Relaxed structures: Pm-3m ZrRu(110) on Fm-3m Cu(100)

5 cells of ZrRu(110) on 12 of Cu(100), with [1-12] along [01-2]; the film is strained by +4.1% and −1.9% in the plane and −1.8% along its normal. The learned potential PET-MAD placed the film on the substrate, for up to three pairs of terminations. DFT then relaxed up to 6 Å on each side of the interface, with the rest of the substrate held and the rest of the film rigid, and the same atoms of each slab alone.

The interface (84 Cu, 25 Ru and 25 Zr atoms), relaxed in r2SCAN+rVV10:
134
Lattice="2.5239 7.5718 0 -10.0957 0 0 0 0 35.84" pbc="T T F"
Cu -7.572 2.523 6.99
Cu -5.048 2.523 6.99
Cu -2.524 2.523 6.99
Cu 0 2.523 6.99
Cu -7.572 5.047 6.99
Cu -5.048 5.047 6.99
Cu -2.524 5.047 6.99
Cu 0 5.047 6.99
Cu -5.048 7.57 6.99
Cu -2.524 7.57 6.99
Cu 0 7.57 6.99
Cu 2.524 7.57 6.99
Cu -8.834 1.261 8.709
Cu -6.31 1.261 8.709
Cu -3.787 1.261 8.709
Cu -1.263 1.261 8.709
Cu -6.311 3.784 8.709
Cu -3.787 3.784 8.709
Cu -1.263 3.784 8.709
Cu 1.261 3.784 8.709
Cu -6.311 6.308 8.709
Cu -3.787 6.308 8.709
Cu -1.263 6.308 8.709
Cu 1.261 6.308 8.709
Cu -7.571 0.001 10.486
Cu -5.047 0.001 10.486
Cu -2.523 0.001 10.486
Cu 0.001 0.001 10.486
Cu -7.571 2.525 10.486
Cu -5.047 2.525 10.486
Cu -2.523 2.525 10.486
Cu 0.001 2.525 10.486
Cu -7.571 5.049 10.486
Cu -5.047 5.049 10.486
Cu -2.523 5.049 10.486
Cu 0.001 5.049 10.486
Cu -8.834 1.262 12.24
Cu -6.31 1.262 12.24
Cu -3.786 1.262 12.24
Cu -1.262 1.262 12.24
Cu -6.31 3.786 12.24
Cu -3.786 3.786 12.24
Cu -1.262 3.786 12.24
Cu 1.262 3.786 12.24
Cu -6.31 6.31 12.24
Cu -3.786 6.31 12.24
Cu -1.262 6.31 12.24
Cu 1.262 6.31 12.24
Cu -10.091 0.001 14.04
Cu -7.532 0.011 14.028
Cu -5.049 2.518 14.035
Cu -2.536 2.512 14.02
Cu 0.003 2.521 14.022
Cu -7.541 2.552 14.022
Cu -7.577 5.05 14.02
Cu -0.034 5.02 14.023
Cu -5.036 5.059 14.021
Cu -2.528 5.054 14.04
Cu -0.034 7.559 14.024
Cu -2.523 7.569 14.058
Cu -8.738 1.308 15.731
Cu 1.177 6.271 15.726
Cu -1.308 1.263 15.78
Cu -1.285 3.7 15.839
Cu -3.796 3.783 15.757
Cu 1.254 3.788 15.82
Cu -6.305 3.866 15.842
Cu -6.255 6.299 15.773
Cu -3.775 1.223 15.859
Cu -6.261 1.333 15.878
Cu -1.303 6.239 15.88
Cu -3.788 6.351 15.885
Cu -10.074 -0.001 17.242
Cu -5.018 0.018 17.617
Cu 0.202 2.364 17.621
Cu -4.925 2.758 17.626
Cu -2.671 4.792 17.624
Cu -7.808 5.214 17.625
Cu -7.649 0.255 17.718
Cu -2.501 2.288 17.707
Cu -7.419 2.721 17.655
Cu -0.184 4.844 17.655
Cu -5.101 5.264 17.714
Cu 0.123 7.298 17.727
Zr -5.685 1.464 19.826
Zr -1.964 6.094 19.825
Zr 2.485 7.564 19.799
Ru -8.428 2.23 19.937
Zr -1.075 3.077 19.856
Ru -3.816 3.782 19.863
Zr -6.56 4.483 19.86
Ru 0.79 5.329 19.942
Ru -2.875 0.802 19.962
Ru -4.783 6.755 19.974
Zr -7.882 0.735 22.111
Ru -0.551 1.515 22.109
Zr -3.338 2.27 22.101
Ru -6.098 3.008 22.113
Zr 1.227 3.779 22.104
Ru -1.545 4.551 22.111
Zr -4.304 5.288 22.105
Ru -7.094 6.044 22.112
Zr 0.237 6.824 22.108
Ru -2.56 7.565 22.115
Ru -2.812 0.75 24.376
Zr -5.589 1.508 24.376
Ru -8.365 2.265 24.376
Zr -1.046 3.022 24.376
Ru -3.822 3.779 24.376
Zr -6.598 4.536 24.376
Ru 0.721 5.294 24.376
Zr -2.055 6.051 24.376
Ru -4.832 6.808 24.376
Zr 2.488 7.565 24.376
Zr -7.86 0.75 26.672
Ru -0.543 1.505 26.664
Zr -3.317 2.264 26.672
Ru -6.096 3.019 26.664
Zr 1.226 3.779 26.672
Ru -1.552 4.534 26.664
Zr -4.326 5.293 26.672
Ru -7.105 6.048 26.664
Zr 0.217 6.807 26.672
Ru -2.562 7.562 26.664
Ru -2.814 0.749 28.707
Ru -8.367 2.263 28.707
Ru -3.823 3.777 28.707
Ru 0.72 5.292 28.707
Ru -4.833 6.806 28.707
Zr -5.59 1.506 28.926
Zr -1.047 3.02 28.926
Zr -6.6 4.534 28.926
Zr -2.057 6.049 28.926
Zr 2.486 7.563 28.926

The strained slab of Pm-3m ZrRu(110) alone (25 Ru and 25 Zr atoms), relaxed in r2SCAN+rVV10:
50
Lattice="2.5239 7.5718 0 -10.0957 0 0 0 0 22.4" pbc="T T F"
Zr -5.575 1.514 6.664
Zr -1.034 3.026 6.663
Zr -6.585 4.542 6.664
Zr -2.042 6.056 6.665
Zr 2.498 7.571 6.664
Ru -2.886 0.721 6.84
Ru -8.445 2.234 6.838
Ru -3.901 3.749 6.838
Ru 0.643 5.262 6.839
Ru -4.91 6.777 6.839
Zr -7.862 0.749 8.919
Ru -0.548 1.503 8.932
Zr -3.319 2.263 8.92
Ru -6.1 3.017 8.931
Zr 1.224 3.777 8.919
Ru -1.558 4.532 8.931
Zr -4.329 5.292 8.92
Ru -7.11 6.046 8.931
Zr 0.215 6.806 8.921
Ru -2.567 7.56 8.931
Ru -2.811 0.747 11.203
Zr -5.587 1.504 11.203
Ru -8.363 2.261 11.203
Zr -1.044 3.019 11.203
Ru -3.82 3.776 11.203
Zr -6.596 4.533 11.203
Ru 0.723 5.29 11.203
Zr -2.053 6.047 11.203
Ru -4.83 6.805 11.203
Zr 2.49 7.562 11.203
Zr -7.858 0.747 13.499
Ru -0.541 1.502 13.491
Zr -3.315 2.261 13.499
Ru -6.094 3.016 13.491
Zr 1.228 3.775 13.499
Ru -1.551 4.53 13.491
Zr -4.324 5.29 13.499
Ru -7.103 6.045 13.491
Zr 0.219 6.804 13.499
Ru -2.56 7.559 13.491
Ru -2.812 0.745 15.534
Ru -8.365 2.26 15.534
Ru -3.822 3.774 15.534
Ru 0.722 5.288 15.534
Ru -4.831 6.803 15.534
Zr -5.588 1.502 15.753
Zr -1.045 3.017 15.753
Zr -6.598 4.531 15.753
Zr -2.055 6.045 15.753
Zr 2.488 7.56 15.753
